Relaxed structures: F-43m AlSb(110) on P21/m In6S7(100)

5 cells of AlSb(110) on 2 of In6S7(100), with [1-12] along [010]; the film is strained by +4.7% and −4.9% in the plane and −0.5% along its normal. The learned potential PET-MAD placed the film on the substrate, for up to three pairs of terminations. DFT then relaxed up to 6 Å on each side of the interface, with the rest of the substrate held and the rest of the film rigid, and the same atoms of each slab alone.

The interface (55 Al, 72 In, 84 S and 55 Sb atoms), relaxed in r2SCAN+rVV10:
266
Lattice="-7.7715 0 0 -3.8858 -17.2124 0 0 0 64" pbc="T T F"
In -6.168 -9.031 7.001
In -2.282 -9.031 7.001
S -9.015 -11.559 7.239
S -5.129 -11.559 7.239
S -4.822 -2.773 7.683
S -0.936 -2.773 7.683
In -7.037 -12.197 8.727
In -3.151 -12.197 8.727
In -8.733 -4.769 8.933
In -4.847 -4.769 8.933
S -8.694 -7.423 9.06
S -4.808 -7.423 9.06
S -10.647 -17.006 9.438
S -6.762 -17.006 9.438
In -4.822 -1.39 9.783
In -0.936 -1.39 9.783
S -8.539 -13.737 10.056
S -4.653 -13.737 10.056
S -6.788 -4.764 10.498
S -2.902 -4.764 10.498
S -6.771 -10.565 10.603
S -2.885 -10.565 10.603
In -6.741 -7.274 10.795
In -2.855 -7.274 10.795
In -10.72 -15.351 11.37
In -6.834 -15.351 11.37
In -8.721 -11.783 11.889
In -4.836 -11.783 11.889
In -4.857 -2.8 12.237
In -0.971 -2.8 12.237
S -8.743 -16.318 12.694
S -4.857 -16.318 12.694
S -8.743 -5.248 13.125
S -4.857 -5.248 13.125
S -10.686 -13.204 13.162
S -6.8 -13.204 13.162
In -6.8 -8.434 13.284
In -2.914 -8.434 13.284
S -8.743 -9.992 13.814
S -4.857 -9.992 13.814
S -6.8 -2.279 13.846
S -2.914 -2.279 13.846
In -8.743 -14.603 14.572
In -4.857 -14.603 14.572
In -6.8 -4.706 14.824
In -2.914 -4.706 14.824
S -6.8 -7.235 15.61
S -2.914 -7.235 15.61
S -10.686 -15.878 15.791
S -6.8 -15.878 15.791
In -4.857 -0.992 15.841
In -0.971 -0.992 15.841
S -8.743 -12.895 16.443
S -4.857 -12.895 16.443
In -6.8 -10.569 16.393
In -2.914 -10.569 16.393
S -8.743 -4.325 16.624
S -4.857 -4.325 16.624
In -8.743 -6.855 17.41
In -4.857 -6.855 17.41
In -10.686 -14.17 17.662
In -6.8 -14.17 17.662
S -8.743 -9.282 18.388
S -4.857 -9.282 18.388
S -6.8 -1.569 18.42
S -2.914 -1.569 18.42
In -4.857 -3.127 18.95
In -0.971 -3.127 18.95
S -8.743 -15.569 19.072
S -4.857 -15.569 19.072
S -6.8 -6.312 19.109
S -2.914 -6.312 19.109
S -6.8 -12.455 19.54
S -2.914 -12.455 19.54
In -6.8 -8.692 19.986
In -2.914 -8.692 19.986
In -10.686 -17.081 20.38
In -6.8 -17.081 20.38
In -8.743 -13.576 20.788
In -4.857 -13.576 20.788
In -8.743 -4.753 21.181
In -4.857 -4.753 21.181
S -4.857 -0.99 21.627
S -0.971 -0.99 21.627
S -10.686 -15.088 22.095
S -6.8 -15.088 22.095
S -8.743 -7.132 22.058
S -4.857 -7.132 22.058
In -6.8 -10.318 22.217
In -2.914 -10.318 22.217
S -8.743 -11.875 22.747
S -4.857 -11.875 22.747
S -6.8 -4.163 22.779
S -2.914 -4.163 22.779
In -8.743 -16.487 23.505
In -4.857 -16.487 23.505
In -6.8 -6.589 23.757
In -2.914 -6.589 23.757
S -6.8 -9.119 24.543
S -2.914 -9.119 24.543
S -6.8 -0.549 24.724
S -2.914 -0.549 24.724
In -4.857 -2.876 24.774
In -0.971 -2.876 24.774
In -6.8 -12.453 25.326
In -2.914 -12.453 25.326
S -8.743 -14.779 25.376
S -4.857 -14.779 25.376
S -8.743 -6.209 25.557
S -4.857 -6.209 25.557
In -8.743 -8.739 26.343
In -4.857 -8.739 26.343
In -10.686 -16.054 26.596
In -6.8 -16.054 26.596
S -8.743 -11.166 27.322
S -4.857 -11.166 27.322
S -6.8 -3.453 27.354
S -2.914 -3.453 27.354
In -8.743 -5.011 27.883
In -4.857 -5.011 27.883
S -6.8 -8.196 28.042
S -2.914 -8.196 28.042
S -4.857 -0.241 28.005
S -0.971 -0.241 28.005
S -10.721 -14.222 28.34
S -6.791 -14.221 28.341
In -2.917 -10.656 28.904
In -6.802 -10.649 28.992
In -6.788 -1.761 29.421
In -2.905 -1.758 29.416
In -8.748 -15.349 29.519
In -4.876 -15.358 29.618
In -4.776 -6.744 29.938
In -8.931 -6.597 30.082
S -4.838 -3.096 30.342
S -0.961 -2.992 30.553
S -10.62 -16.805 30.889
S -4.789 -9.108 30.872
S -6.877 -16.804 30.952
S -8.832 -8.979 31.107
In -3.01 -12.283 31.172
In -6.878 -12.162 31.524
S -6.81 -5.846 31.452
S -8.802 -13.833 31.626
S -4.929 -13.81 31.635
S -3.052 -6.082 31.761
In -6.766 -8.238 32.189
In -8.737 -16.398 32.757
In -4.711 -3.981 32.76
In -3.091 -8.682 32.92
In -0.926 -0.116 32.907
In -0.904 -3.892 33.041
S -6.625 -2.258 33.368
S -2.921 -2.123 33.387
S -2.959 -11.268 33.475
S -5.374 -7.908 34.131
Sb -6.859 -11.741 34.703
Sb -4.462 -15.038 34.997
Al -4.272 -12.357 35
Sb -9.168 -8.179 35.179
Al -1.374 -5.549 35.155
Al -9.802 -16.053 35.271
Al -6.665 -9.222 35.42
Sb -3.955 -4.996 35.383
Al -3.502 -2.429 35.535
Sb -5.997 -1.472 35.631
Al -8.168 -12.51 37.038
Al -5.684 -15.842 37.242
Sb -2.944 -11.708 37.246
Sb -8.281 -15.148 37.266
Al -2.769 -9.085 37.328
Sb -7.76 -4.93 37.376
Al -5.271 -5.822 37.487
Sb -2.143 -1.271 37.453
Sb -5.353 -8.436 37.58
Al -7.531 -2.35 37.577
Al -9.703 -15.928 39.445
Sb -6.89 -11.839 39.394
Sb -4.481 -15.147 39.516
Al -4.283 -12.514 39.451
Sb -9.209 -8.327 39.522
Sb -3.797 -4.849 39.504
Al -3.543 -2.215 39.524
Al -9.048 -5.711 39.556
Sb -6.055 -1.358 39.55
Al -6.717 -9.238 39.651
Al -5.872 -16.002 41.672
Sb -8.414 -15.187 41.672
Al -8.203 -12.559 41.672
Sb -2.974 -11.745 41.672
Al -2.763 -9.117 41.672
Sb -5.305 -8.302 41.672
Al -5.095 -5.674 41.672
Sb -7.637 -4.86 41.672
Al -7.426 -2.232 41.672
Sb -2.197 -1.417 41.672
Al -9.758 -16.002 43.84
Sb -4.528 -15.187 43.84
Al -4.317 -12.559 43.84
Sb -6.859 -11.745 43.84
Al -6.649 -9.117 43.84
Sb -9.191 -8.302 43.84
Al -8.98 -5.674 43.84
Sb -3.751 -4.86 43.84
Al -3.54 -2.232 43.84
Sb -6.082 -1.417 43.84
Al -5.872 -16.002 46.008
Sb -8.414 -15.187 46.008
Al -8.203 -12.559 46.008
Sb -2.974 -11.745 46.008
Al -2.763 -9.117 46.008
Sb -5.305 -8.302 46.008
Al -5.095 -5.674 46.008
Sb -7.637 -4.86 46.008
Al -7.426 -2.232 46.008
Sb -2.197 -1.417 46.008
Al -9.758 -16.002 48.176
Sb -4.528 -15.187 48.175
Al -4.317 -12.559 48.176
Sb -6.859 -11.745 48.175
Al -6.649 -9.117 48.176
Sb -9.191 -8.302 48.175
Al -8.98 -5.674 48.176
Sb -3.751 -4.86 48.175
Al -3.54 -2.232 48.176
Sb -6.082 -1.417 48.175
Al -5.872 -16.002 50.344
Sb -8.414 -15.187 50.343
Al -8.203 -12.559 50.344
Sb -2.974 -11.745 50.343
Al -2.763 -9.117 50.344
Sb -5.305 -8.302 50.343
Al -5.095 -5.674 50.344
Sb -7.637 -4.86 50.343
Al -7.426 -2.232 50.344
Sb -2.197 -1.417 50.343
Al -9.768 -16.006 52.489
Sb -4.544 -15.196 52.524
Al -4.328 -12.563 52.489
Sb -6.875 -11.754 52.524
Al -6.66 -9.121 52.489
Sb -9.207 -8.311 52.524
Al -8.991 -5.678 52.489
Sb -3.767 -4.869 52.524
Al -3.551 -2.236 52.489
Sb -6.098 -1.426 52.524
Sb -8.395 -15.177 54.632
Sb -2.955 -11.734 54.632
Sb -5.286 -8.292 54.632
Sb -7.618 -4.849 54.632
Sb -2.178 -1.407 54.632
Al -5.845 -15.985 54.759
Al -8.177 -12.542 54.759
Al -2.737 -9.1 54.759
Al -5.068 -5.657 54.759
Al -7.399 -2.215 54.759
Al -10.167 -16.285 56.237
Al -4.726 -12.842 56.237
Al -7.058 -9.4 56.237
Al -1.618 -5.957 56.237
Al -3.949 -2.515 56.237
Sb -4.672 -15.306 57.066
Sb -7.004 -11.864 57.066
Sb -9.335 -8.421 57.066
Sb -3.895 -4.979 57.066
Sb -6.227 -1.536 57.066

The strained slab of F-43m AlSb(110) alone (55 Al and 55 Sb atoms), relaxed in r2SCAN+rVV10:
110
Lattice="-7.7715 0 0 -3.8858 -17.2124 0 0 0 35.84" pbc="T T F"
Sb -4.675 -15.316 6.864
Sb -7.006 -11.875 6.864
Sb -9.336 -8.432 6.864
Sb -3.896 -4.989 6.863
Sb -6.228 -1.546 6.862
Al -10.17 -16.294 7.692
Al -4.73 -12.851 7.694
Al -7.06 -9.41 7.694
Al -1.62 -5.967 7.693
Al -3.951 -2.525 7.692
Al -5.85 -15.996 9.17
Al -8.181 -12.554 9.171
Al -2.74 -9.111 9.171
Al -5.071 -5.668 9.169
Al -7.403 -2.226 9.169
Sb -8.398 -15.187 9.296
Sb -2.957 -11.744 9.298
Sb -5.288 -8.302 9.298
Sb -7.62 -4.86 9.297
Sb -2.18 -1.417 9.296
Al -9.775 -16.019 11.439
Sb -4.55 -15.208 11.405
Al -4.336 -12.576 11.44
Sb -6.881 -11.766 11.406
Al -6.666 -9.134 11.439
Sb -9.212 -8.323 11.406
Al -8.998 -5.691 11.439
Sb -3.772 -4.88 11.405
Al -3.559 -2.248 11.439
Sb -6.105 -1.438 11.404
Al -5.876 -16.013 13.585
Sb -8.418 -15.199 13.584
Al -8.208 -12.571 13.585
Sb -2.978 -11.757 13.584
Al -2.768 -9.128 13.585
Sb -5.31 -8.314 13.584
Al -5.099 -5.686 13.585
Sb -7.641 -4.872 13.584
Al -7.43 -2.243 13.585
Sb -2.201 -1.429 13.584
Al -9.762 -16.013 15.753
Sb -4.532 -15.199 15.752
Al -4.322 -12.571 15.753
Sb -6.864 -11.757 15.752
Al -6.653 -9.128 15.753
Sb -9.195 -8.314 15.752
Al -8.985 -5.686 15.753
Sb -3.755 -4.872 15.752
Al -3.545 -2.243 15.753
Sb -6.087 -1.429 15.752
Al -5.876 -16.013 17.921
Sb -8.418 -15.199 17.92
Al -8.208 -12.571 17.921
Sb -2.978 -11.757 17.92
Al -2.768 -9.128 17.921
Sb -5.31 -8.314 17.92
Al -5.099 -5.686 17.921
Sb -7.641 -4.872 17.92
Al -7.43 -2.243 17.921
Sb -2.201 -1.429 17.92
Al -9.762 -16.013 20.088
Sb -4.532 -15.199 20.088
Al -4.322 -12.571 20.088
Sb -6.864 -11.757 20.088
Al -6.653 -9.128 20.088
Sb -9.195 -8.314 20.088
Al -8.985 -5.686 20.088
Sb -3.755 -4.872 20.088
Al -3.545 -2.243 20.088
Sb -6.087 -1.429 20.088
Al -5.876 -16.013 22.256
Sb -8.418 -15.199 22.256
Al -8.208 -12.571 22.256
Sb -2.978 -11.757 22.256
Al -2.768 -9.128 22.256
Sb -5.31 -8.314 22.256
Al -5.099 -5.686 22.256
Sb -7.641 -4.872 22.256
Al -7.43 -2.243 22.256
Sb -2.201 -1.429 22.256
Al -9.773 -16.017 24.401
Sb -4.548 -15.208 24.436
Al -4.333 -12.575 24.401
Sb -6.88 -11.765 24.436
Al -6.664 -9.133 24.401
Sb -9.211 -8.323 24.436
Al -8.996 -5.69 24.401
Sb -3.771 -4.88 24.436
Al -3.556 -2.248 24.401
Sb -6.103 -1.438 24.436
Sb -8.399 -15.188 26.544
Sb -2.959 -11.746 26.544
Sb -5.291 -8.303 26.544
Sb -7.622 -4.861 26.544
Sb -2.182 -1.418 26.544
Al -5.85 -15.996 26.672
Al -8.181 -12.554 26.672
Al -2.741 -9.112 26.672
Al -5.072 -5.669 26.672
Al -7.404 -2.227 26.672
Al -10.171 -16.296 28.149
Al -4.731 -12.854 28.149
Al -7.062 -9.411 28.149
Al -1.622 -5.969 28.149
Al -3.954 -2.526 28.149
Sb -4.677 -15.318 28.978
Sb -7.008 -11.875 28.978
Sb -9.34 -8.433 28.978
Sb -3.9 -4.99 28.978
Sb -6.231 -1.548 28.978

The interface (55 Al, 72 In, 84 S and 55 Sb atoms), relaxed in r2SCAN+rVV10:
266
Lattice="-7.7715 0 0 -3.8858 -17.2124 0 0 0 64" pbc="T T F"
S -9.4 -12.125 6.777
S -5.515 -12.125 6.777
In -8.91 -15.377 7.287
In -5.024 -15.377 7.287
S -4.816 -2.844 7.393
S -0.93 -2.844 7.393
In -7.441 -12.011 8.248
In -3.555 -12.011 8.248
In -8.735 -4.874 8.65
In -4.849 -4.874 8.65
S -8.735 -7.423 8.789
S -4.85 -7.423 8.789
S -10.628 -17.049 9.155
S -6.743 -17.049 9.155
In -4.818 -1.533 9.492
In -0.932 -1.533 9.492
S -8.477 -13.884 9.766
S -4.591 -13.884 9.766
S -6.791 -4.724 10.228
S -2.905 -4.724 10.228
S -6.912 -10.629 10.254
S -3.026 -10.629 10.254
In -6.793 -7.278 10.459
In -2.908 -7.278 10.459
In -10.676 -15.296 11.111
In -6.79 -15.296 11.111
In -8.818 -11.767 11.593
In -4.932 -11.767 11.593
In -4.855 -2.841 11.968
In -0.969 -2.841 11.968
S -8.743 -16.318 12.393
S -4.857 -16.318 12.393
S -8.743 -5.248 12.825
S -4.857 -5.248 12.825
S -10.686 -13.204 12.861
S -6.8 -13.204 12.861
In -6.8 -8.434 12.984
In -2.914 -8.434 12.984
S -8.743 -9.992 13.513
S -4.857 -9.992 13.513
S -6.8 -2.279 13.545
S -2.914 -2.279 13.545
In -8.743 -14.603 14.271
In -4.857 -14.603 14.271
In -6.8 -4.706 14.523
In -2.914 -4.706 14.523
S -6.8 -7.235 15.31
S -2.914 -7.235 15.31
S -10.686 -15.878 15.49
S -6.8 -15.878 15.49
In -4.857 -0.992 15.54
In -0.971 -0.992 15.54
S -8.743 -12.895 16.143
S -4.857 -12.895 16.143
In -6.8 -10.569 16.093
In -2.914 -10.569 16.093
S -8.743 -4.325 16.323
S -4.857 -4.325 16.323
In -8.743 -6.855 17.11
In -4.857 -6.855 17.11
In -10.686 -14.17 17.362
In -6.8 -14.17 17.362
S -8.743 -9.282 18.088
S -4.857 -9.282 18.088
S -6.8 -1.569 18.12
S -2.914 -1.569 18.12
In -4.857 -3.127 18.649
In -0.971 -3.127 18.649
S -8.743 -15.569 18.772
S -4.857 -15.569 18.772
S -6.8 -6.312 18.809
S -2.914 -6.312 18.809
S -6.8 -12.455 19.239
S -2.914 -12.455 19.239
In -6.8 -8.692 19.686
In -2.914 -8.692 19.686
In -10.686 -17.081 20.079
In -6.8 -17.081 20.079
In -8.743 -13.576 20.487
In -4.857 -13.576 20.487
In -8.743 -4.753 20.88
In -4.857 -4.753 20.88
S -4.857 -0.99 21.327
S -0.971 -0.99 21.327
S -10.686 -15.088 21.794
S -6.8 -15.088 21.794
S -8.743 -7.132 21.758
S -4.857 -7.132 21.758
In -6.8 -10.318 21.917
In -2.914 -10.318 21.917
S -8.743 -11.875 22.446
S -4.857 -11.875 22.446
S -6.8 -4.163 22.478
S -2.914 -4.163 22.478
In -8.743 -16.487 23.204
In -4.857 -16.487 23.204
In -6.8 -6.589 23.456
In -2.914 -6.589 23.456
S -6.8 -9.119 24.243
S -2.914 -9.119 24.243
S -6.8 -0.549 24.424
S -2.914 -0.549 24.424
In -4.857 -2.876 24.474
In -0.971 -2.876 24.474
In -6.8 -12.453 25.026
In -2.914 -12.453 25.026
S -8.743 -14.779 25.076
S -4.857 -14.779 25.076
S -8.743 -6.209 25.257
S -4.857 -6.209 25.257
In -8.743 -8.739 26.043
In -4.857 -8.739 26.043
In -10.686 -16.054 26.295
In -6.8 -16.054 26.295
S -8.743 -11.166 27.021
S -4.857 -11.166 27.021
S -6.8 -3.453 27.053
S -2.914 -3.453 27.053
In -8.743 -5.011 27.582
In -4.857 -5.011 27.582
S -6.8 -8.196 27.742
S -2.914 -8.196 27.742
S -4.857 -0.241 27.705
S -0.971 -0.241 27.705
S -10.595 -14.269 28.098
S -6.746 -14.369 28.182
In -6.8 -10.596 28.565
In -2.91 -10.547 28.589
In -2.897 -1.718 29.008
In -6.885 -1.719 29.091
In -8.729 -15.515 29.409
In -4.728 -15.349 29.372
In -4.793 -6.202 30.053
S -4.874 -2.847 30.246
In -8.837 -5.203 30.317
S -1.033 -2.654 30.473
S -10.84 -16.813 30.737
S -6.958 -16.916 30.821
In -2.783 -12.224 30.819
S -4.869 -8.721 30.818
In -6.694 -12.066 30.903
S -9.054 -9.07 31
S -8.648 -13.813 31.258
S -4.775 -13.687 31.38
S -6.758 -5.629 31.651
S -3.03 -5.664 31.821
In -7.045 -8.067 31.861
In -4.474 -1.33 32.179
In -3.031 -8.12 32.494
In -4.855 -16.973 32.901
S -6.619 -1.508 33.438
S -9.64 -11.868 33.541
In -7.072 -11.263 33.487
In -10.011 -14.615 33.602
S -2.574 -1.976 33.642
S -6.688 -8.807 34.171
Al -5.021 -15.053 35.039
Sb -8.575 -5.295 35.015
Sb -7.658 -15.63 35.215
Sb -2.947 -8.683 35.308
Sb -5.344 -12.403 35.425
Al -2.924 -11.305 35.424
Al -3.408 -1.008 35.478
Al -8.188 -7.859 35.592
Sb -5.881 -1.983 35.716
Al -6.275 -4.571 35.902
Sb -3.753 -15.636 37.39
Al -8.941 -14.899 37.432
Al -1.871 -4.583 37.378
Sb -9.243 -12.257 37.492
Al -4.374 -7.999 37.496
Al -6.684 -11.517 37.56
Sb -4.441 -5.391 37.58
Sb -2.151 -1.961 37.601
Al -7.472 -1.011 37.627
Sb -6.867 -8.869 37.654
Al -5.083 -14.898 39.629
Sb -2.982 -8.831 39.647
Sb -8.428 -5.371 39.649
Sb -7.642 -15.679 39.654
Sb -5.305 -12.275 39.709
Al -2.766 -11.461 39.678
Al -8.226 -7.998 39.739
Al -5.883 -4.561 39.7
Sb -6.056 -1.93 39.697
Al -3.528 -1.091 39.702
Sb -3.748 -15.704 41.842
Al -8.977 -14.89 41.842
Sb -9.188 -12.261 41.842
Al -6.646 -11.447 41.842
Sb -6.856 -8.819 41.842
Al -4.314 -8.005 41.842
Sb -4.525 -5.376 41.842
Al -1.983 -4.562 41.842
Sb -2.193 -1.934 41.842
Al -7.423 -1.12 41.842
Sb -7.633 -15.704 44.009
Al -5.091 -14.89 44.01
Sb -5.302 -12.261 44.009
Al -2.76 -11.447 44.01
Sb -2.97 -8.819 44.009
Al -8.2 -8.005 44.01
Sb -8.411 -5.376 44.009
Al -5.868 -4.562 44.01
Sb -6.079 -1.934 44.009
Al -3.537 -1.12 44.01
Sb -3.748 -15.704 46.177
Al -8.977 -14.89 46.178
Sb -9.188 -12.261 46.177
Al -6.646 -11.447 46.178
Sb -6.856 -8.819 46.177
Al -4.314 -8.005 46.178
Sb -4.525 -5.376 46.177
Al -1.983 -4.562 46.178
Sb -2.193 -1.934 46.177
Al -7.423 -1.12 46.178
Sb -7.633 -15.704 48.345
Al -5.091 -14.89 48.346
Sb -5.302 -12.261 48.345
Al -2.76 -11.447 48.346
Sb -2.97 -8.819 48.345
Al -8.2 -8.005 48.346
Sb -8.411 -5.376 48.345
Al -5.868 -4.562 48.346
Sb -6.079 -1.934 48.345
Al -3.537 -1.12 48.346
Sb -3.748 -15.704 50.513
Al -8.977 -14.89 50.513
Sb -9.188 -12.261 50.513
Al -6.646 -11.447 50.513
Sb -6.856 -8.819 50.513
Al -4.314 -8.005 50.513
Sb -4.525 -5.376 50.513
Al -1.983 -4.562 50.513
Sb -2.193 -1.934 50.513
Al -7.423 -1.12 50.513
Sb -7.649 -15.695 52.694
Al -5.102 -14.885 52.658
Sb -5.318 -12.253 52.694
Al -2.771 -11.443 52.658
Sb -2.986 -8.81 52.694
Al -8.211 -8 52.658
Sb -8.426 -5.368 52.694
Al -5.879 -4.558 52.658
Sb -6.095 -1.925 52.694
Al -3.548 -1.116 52.658
Sb -3.728 -15.715 54.801
Sb -9.168 -12.272 54.801
Sb -6.837 -8.83 54.801
Sb -4.506 -5.387 54.801
Sb -2.174 -1.945 54.801
Al -8.95 -14.906 54.929
Al -6.619 -11.464 54.929
Al -4.287 -8.021 54.929
Al -1.956 -4.579 54.929
Al -7.396 -1.136 54.929
Al -5.5 -14.607 56.407
Al -3.169 -11.164 56.407
Al -8.609 -7.722 56.407
Al -6.277 -4.279 56.407
Al -3.946 -0.837 56.407
Sb -7.778 -15.585 57.235
Sb -5.446 -12.143 57.235
Sb -3.115 -8.7 57.235
Sb -8.555 -5.258 57.235
Sb -6.223 -1.815 57.235

The interface (55 Al, 72 In, 84 S and 55 Sb atoms), relaxed in r2SCAN+rVV10:
266
Lattice="-7.7715 0 0 -3.8858 -17.2124 0 0 0 64.8" pbc="T T F"
S -6.908 -5.309 6.893
S -3.022 -5.309 6.893
S -9.335 -11.439 7.152
S -5.45 -11.439 7.152
In -6.994 -8.202 7.202
In -3.108 -8.202 7.202
In -7.398 -11.877 8.544
In -3.513 -11.877 8.544
In -8.839 -5.108 8.475
In -4.953 -5.108 8.475
S -10.638 -16.888 9.462
S -6.753 -16.888 9.462
S -8.804 -7.444 9.562
S -4.918 -7.444 9.562
S -8.593 -13.686 10.084
S -4.707 -13.686 10.084
S -6.802 -4.3 10.261
S -2.917 -4.3 10.261
S -6.922 -10.5 10.622
S -3.036 -10.5 10.622
In -4.809 -0.79 10.566
In -0.923 -0.79 10.566
In -6.864 -6.701 11.117
In -2.978 -6.701 11.117
In -10.672 -15.052 11.332
In -6.786 -15.052 11.332
In -8.851 -11.691 11.796
In -4.966 -11.691 11.796
In -4.878 -2.949 12.201
In -0.992 -2.949 12.201
S -8.743 -16.318 12.677
S -4.857 -16.318 12.677
S -10.686 -13.204 13.145
S -6.8 -13.204 13.145
S -8.743 -5.248 13.108
S -4.857 -5.248 13.108
In -6.8 -8.434 13.267
In -2.914 -8.434 13.267
S -8.743 -9.992 13.797
S -4.857 -9.992 13.797
S -6.8 -2.279 13.829
S -2.914 -2.279 13.829
In -8.743 -14.603 14.555
In -4.857 -14.603 14.555
In -6.8 -4.706 14.807
In -2.914 -4.706 14.807
S -6.8 -7.235 15.593
S -2.914 -7.235 15.593
S -10.686 -15.878 15.774
S -6.8 -15.878 15.774
In -4.857 -0.992 15.824
In -0.971 -0.992 15.824
S -8.743 -12.895 16.426
S -4.857 -12.895 16.426
In -6.8 -10.569 16.376
In -2.914 -10.569 16.376
S -8.743 -4.325 16.607
S -4.857 -4.325 16.607
In -8.743 -6.855 17.393
In -4.857 -6.855 17.393
In -10.686 -14.17 17.646
In -6.8 -14.17 17.646
S -8.743 -9.282 18.372
S -4.857 -9.282 18.372
S -6.8 -1.569 18.404
S -2.914 -1.569 18.404
In -4.857 -3.127 18.933
In -0.971 -3.127 18.933
S -8.743 -15.569 19.055
S -4.857 -15.569 19.055
S -6.8 -6.312 19.092
S -2.914 -6.312 19.092
S -6.8 -12.455 19.523
S -2.914 -12.455 19.523
In -6.8 -8.692 19.969
In -2.914 -8.692 19.969
In -10.686 -17.081 20.363
In -6.8 -17.081 20.363
In -8.743 -13.576 20.771
In -4.857 -13.576 20.771
In -8.743 -4.753 21.164
In -4.857 -4.753 21.164
S -4.857 -0.99 21.61
S -0.971 -0.99 21.61
S -8.743 -7.132 22.041
S -4.857 -7.132 22.041
S -10.686 -15.088 22.078
S -6.8 -15.088 22.078
In -6.8 -10.318 22.201
In -2.914 -10.318 22.201
S -8.743 -11.875 22.73
S -4.857 -11.875 22.73
S -6.8 -4.163 22.762
S -2.914 -4.163 22.762
In -8.743 -16.487 23.488
In -4.857 -16.487 23.488
In -6.8 -6.589 23.74
In -2.914 -6.589 23.74
S -6.8 -9.119 24.526
S -2.914 -9.119 24.526
S -6.8 -0.549 24.707
S -2.914 -0.549 24.707
In -4.857 -2.876 24.757
In -0.971 -2.876 24.757
In -6.8 -12.453 25.309
In -2.914 -12.453 25.309
S -8.743 -14.779 25.36
S -4.857 -14.779 25.36
S -8.743 -6.209 25.54
S -4.857 -6.209 25.54
In -8.743 -8.739 26.327
In -4.857 -8.739 26.327
In -10.686 -16.054 26.579
In -6.8 -16.054 26.579
S -8.743 -11.166 27.305
S -4.857 -11.166 27.305
S -6.8 -3.453 27.337
S -2.914 -3.453 27.337
In -8.743 -5.011 27.866
In -4.857 -5.011 27.866
S -6.8 -8.196 28.025
S -2.914 -8.196 28.025
S -4.857 -0.241 27.989
S -0.971 -0.241 27.989
S -6.816 -14.351 28.53
S -10.69 -14.412 28.603
In -6.784 -10.525 28.93
In -2.918 -10.549 28.909
In -2.764 -1.865 29.439
In -6.768 -1.824 29.357
In -4.89 -15.604 29.799
In -8.695 -15.663 29.853
In -4.803 -6.678 30.041
In -8.774 -6.675 30.071
S -4.788 -3.015 30.487
In -6.787 -12.66 30.643
S -0.841 -3.056 30.554
In -2.89 -12.662 30.665
S -4.92 -9.101 30.838
S -8.722 -9.143 30.93
S -6.702 -16.995 31.028
S -10.544 -17.052 31.097
S -8.716 -13.802 31.742
S -4.842 -13.813 31.74
S -6.788 -6.089 31.69
S -2.942 -6.111 31.683
In -4.924 -1.334 32.338
In -2.901 -8.471 32.55
In -6.818 -8.437 32.657
In -8.119 -4.24 33.102
In -0.983 -0.048 33.526
S -6.772 -2.08 33.866
S -3.183 -1.589 33.98
S -4.806 -9.252 34.096
S -8.791 -8.267 34.304
In -2.656 -3.973 34.661
Sb -9.865 -12.112 35.633
Sb -7.625 -15.617 35.659
Sb -6.728 -5.361 35.82
Al -9.407 -9.564 36.102
Al -4.146 -5.679 36.133
Al -6.515 -2.756 36.089
Al -5.229 -16.54 36.289
Sb -4.059 -8.367 36.304
Al -7.598 -13.14 36.446
Sb -1.21 -1.976 36.456
Al -8.712 -16.304 38.015
Al -3.223 -12.86 37.967
Sb -3.51 -15.507 38.068
Sb -5.795 -12.082 38.098
Al -7.928 -5.977 38.117
Sb -5.086 -1.729 38.112
Al -5.66 -9.455 38.208
Sb -8.148 -8.608 38.231
Sb -2.727 -5.243 38.348
Al -2.642 -2.627 38.511
Al -4.854 -16.268 40.29
Sb -7.427 -15.532 40.272
Al -7.175 -12.896 40.303
Sb -9.747 -12.127 40.264
Al -9.499 -9.506 40.346
Sb -6.635 -5.181 40.323
Al -6.401 -2.548 40.302
Sb -4.268 -8.684 40.35
Al -4.13 -6.065 40.413
Sb -1.14 -1.683 40.452
Al -8.743 -16.342 42.493
Sb -3.513 -15.528 42.493
Al -3.303 -12.899 42.493
Sb -5.845 -12.085 42.493
Al -5.634 -9.457 42.493
Sb -8.176 -8.643 42.493
Al -7.965 -6.014 42.493
Sb -2.736 -5.2 42.493
Al -2.525 -2.572 42.493
Sb -5.068 -1.758 42.493
Al -4.857 -16.342 44.661
Sb -7.399 -15.528 44.661
Al -7.188 -12.899 44.661
Sb -9.731 -12.085 44.661
Al -9.52 -9.457 44.661
Sb -4.29 -8.643 44.661
Al -4.08 -6.014 44.661
Sb -6.622 -5.2 44.661
Al -6.411 -2.572 44.661
Sb -1.182 -1.758 44.661
Al -8.743 -16.342 46.829
Sb -3.513 -15.528 46.828
Al -3.303 -12.899 46.829
Sb -5.845 -12.085 46.828
Al -5.634 -9.457 46.829
Sb -8.176 -8.643 46.828
Al -7.965 -6.014 46.829
Sb -2.736 -5.2 46.828
Al -2.525 -2.572 46.829
Sb -5.068 -1.758 46.828
Al -4.857 -16.342 48.997
Sb -7.399 -15.528 48.996
Al -7.188 -12.899 48.997
Sb -9.731 -12.085 48.996
Al -9.52 -9.457 48.997
Sb -4.29 -8.643 48.996
Al -4.08 -6.014 48.997
Sb -6.622 -5.2 48.996
Al -6.411 -2.572 48.997
Sb -1.182 -1.758 48.996
Al -8.743 -16.342 51.165
Sb -3.513 -15.528 51.164
Al -3.303 -12.899 51.165
Sb -5.845 -12.085 51.164
Al -5.634 -9.457 51.165
Sb -8.176 -8.643 51.164
Al -7.965 -6.014 51.165
Sb -2.736 -5.2 51.164
Al -2.525 -2.572 51.165
Sb -5.068 -1.758 51.164
Al -4.868 -16.346 53.31
Sb -7.415 -15.536 53.345
Al -7.199 -12.904 53.31
Sb -9.746 -12.094 53.345
Al -9.531 -9.461 53.31
Sb -4.306 -8.651 53.345
Al -4.091 -6.019 53.31
Sb -6.638 -5.209 53.345
Al -6.422 -2.576 53.31
Sb -1.198 -1.766 53.345
Sb -11.266 -15.517 55.452
Sb -5.826 -12.074 55.452
Sb -8.157 -8.632 55.452
Sb -2.717 -5.189 55.452
Sb -5.049 -1.747 55.452
Al -8.716 -16.325 55.58
Al -3.276 -12.883 55.58
Al -5.608 -9.44 55.58
Al -7.939 -5.998 55.58
Al -2.499 -2.555 55.58
Al -5.266 -16.625 57.058
Al -7.597 -13.182 57.058
Al -9.929 -9.74 57.058
Al -4.489 -6.298 57.058
Al -6.82 -2.855 57.058
Sb -7.543 -15.646 57.886
Sb -9.875 -12.204 57.886
Sb -4.435 -8.761 57.886
Sb -6.766 -5.319 57.886
Sb -1.326 -1.877 57.886
